Relaxed structures: Cmcm ZrGe2(021) on Fm-3m Au(111)

2 cells of ZrGe2(021) on 9 of Au(111), with [100] along [2-31]; the film is strained by +2.8% and −0.5% in the plane and −0.4% along its normal. The learned potential PET-MAD placed the film on the substrate, for up to three pairs of terminations. DFT then relaxed up to 6 Å on each side of the interface, with the rest of the substrate held and the rest of the film rigid, and the same atoms of each slab alone.

The interface (45 Au, 32 Ge and 16 Zr atoms), relaxed in r2SCAN+rVV10:
93
Lattice="-1.4537 7.5535 0 -8.722 0 0 0 0 38.4" pbc="T T F"
Au -8.721 1.676 7.317
Au -5.813 1.676 7.317
Au -2.906 1.676 7.317
Au -7.267 4.194 7.317
Au -4.359 4.194 7.317
Au -1.452 4.194 7.317
Au -8.721 6.712 7.317
Au -5.813 6.712 7.317
Au -2.906 6.712 7.317
Au -7.268 2.514 9.745
Au -4.361 2.514 9.745
Au -1.453 2.514 9.745
Au -8.722 5.032 9.745
Au -5.814 5.032 9.745
Au -2.907 5.032 9.745
Au -7.268 7.55 9.745
Au -4.361 7.55 9.745
Au -1.453 7.55 9.745
Au -7.268 0.839 12.116
Au -4.361 0.839 12.116
Au -1.454 0.839 12.116
Au -8.722 3.357 12.116
Au -5.815 3.357 12.116
Au -2.907 3.357 12.116
Au -7.268 5.875 12.116
Au -4.361 5.875 12.116
Au -1.454 5.875 12.116
Au -2.948 1.637 14.43
Au -7.22 4.144 14.402
Au -1.488 4.206 14.439
Au -8.721 1.662 14.495
Au -5.821 1.664 14.485
Au -4.335 4.219 14.498
Au -8.757 6.721 14.47
Au -5.837 6.707 14.468
Au -2.914 6.695 14.565
Au -8.577 4.927 16.65
Au -1.594 2.525 16.695
Au -4.324 2.513 16.845
Au -5.8 5.018 16.846
Au -5.854 0.038 16.866
Au -4.402 7.522 16.942
Au -1.459 7.551 16.947
Au -7.208 2.513 16.953
Au -3.018 5.035 17.194
Ge -9.063 1.907 18.734
Ge -9.781 5.615 18.712
Ge -6.164 6.493 18.96
Ge -5.47 2.666 19.06
Zr -2.644 3.274 19.674
Zr -3.359 7.01 19.685
Zr -7.045 0.341 19.884
Zr -7.754 4.123 19.895
Ge -4.219 0.954 20.546
Ge -4.969 4.755 20.531
Ge -0.952 1.654 21.119
Ge -1.679 5.425 21.136
Ge -7.232 2.257 21.891
Ge -7.966 6.043 21.882
Ge -3.812 3.018 22.296
Ge -4.532 6.792 22.315
Zr -1.041 3.608 23.04
Zr -1.77 7.387 23.043
Zr -5.365 0.693 23.256
Zr -6.094 4.475 23.25
Ge -2.614 1.298 23.977
Ge -3.341 5.075 23.977
Ge -7.921 2.042 24.366
Ge -8.648 5.818 24.366
Ge -5.568 2.629 25.277
Ge -6.295 6.406 25.277
Ge -2.155 3.371 25.665
Ge -2.882 7.148 25.665
Zr -7.415 0.198 26.346
Zr -8.142 3.975 26.346
Zr -3.727 1.055 26.58
Zr -4.453 4.832 26.58
Ge -0.975 1.657 27.323
Ge -1.702 5.434 27.323
Ge -6.393 2.397 27.786
Ge -7.12 6.174 27.786
Ge -4.015 2.967 28.595
Ge -4.742 6.744 28.595
Ge -9.168 3.724 29.176
Ge -9.895 7.501 29.176
Zr -5.658 0.611 29.74
Zr -6.385 4.388 29.74
Zr -2.083 1.417 29.912
Zr -2.81 5.194 29.912
Ge -8.094 1.963 30.732
Ge -8.821 5.74 30.732
Ge -4.235 2.917 31.054
Ge -4.962 6.694 31.054

The strained slab of Cmcm ZrGe2(021) alone (32 Ge and 16 Zr atoms), relaxed in r2SCAN+rVV10:
48
Lattice="-1.4537 7.5535 0 -8.722 0 0 0 0 25.6" pbc="T T F"
Ge -0.535 1.711 6.597
Ge -1.261 5.487 6.597
Ge -5.394 2.664 6.831
Ge -6.121 6.441 6.831
Zr -2.667 3.234 7.688
Zr -3.394 7.011 7.688
Zr -7.128 0.244 7.896
Zr -7.855 4.021 7.896
Ge -4.32 0.918 8.412
Ge -5.046 4.695 8.412
Ge -0.753 1.68 9.029
Ge -1.48 5.457 9.029
Ge -7.121 2.229 9.836
Ge -7.848 6.005 9.836
Ge -3.801 2.969 10.289
Ge -4.528 6.746 10.289
Zr -1.047 3.579 11.016
Zr -1.774 7.355 11.016
Zr -5.357 0.656 11.268
Zr -6.084 4.432 11.268
Ge -2.617 1.261 11.957
Ge -3.344 5.038 11.957
Ge -7.925 2.004 12.346
Ge -8.652 5.781 12.346
Ge -5.572 2.592 13.258
Ge -6.299 6.369 13.258
Ge -2.159 3.334 13.646
Ge -2.886 7.11 13.646
Zr -7.419 0.161 14.326
Zr -8.145 3.938 14.326
Zr -3.73 1.018 14.56
Zr -4.457 4.794 14.56
Ge -0.979 1.62 15.303
Ge -1.706 5.397 15.303
Ge -6.397 2.36 15.766
Ge -7.123 6.136 15.766
Ge -4.018 2.929 16.575
Ge -4.745 6.706 16.575
Ge -9.172 3.687 17.156
Ge -9.899 7.464 17.156
Zr -5.661 0.574 17.72
Zr -6.388 4.351 17.72
Zr -2.087 1.38 17.892
Zr -2.814 5.157 17.892
Ge -8.098 1.926 18.712
Ge -8.825 5.703 18.712
Ge -4.239 2.88 19.034
Ge -4.966 6.657 19.034
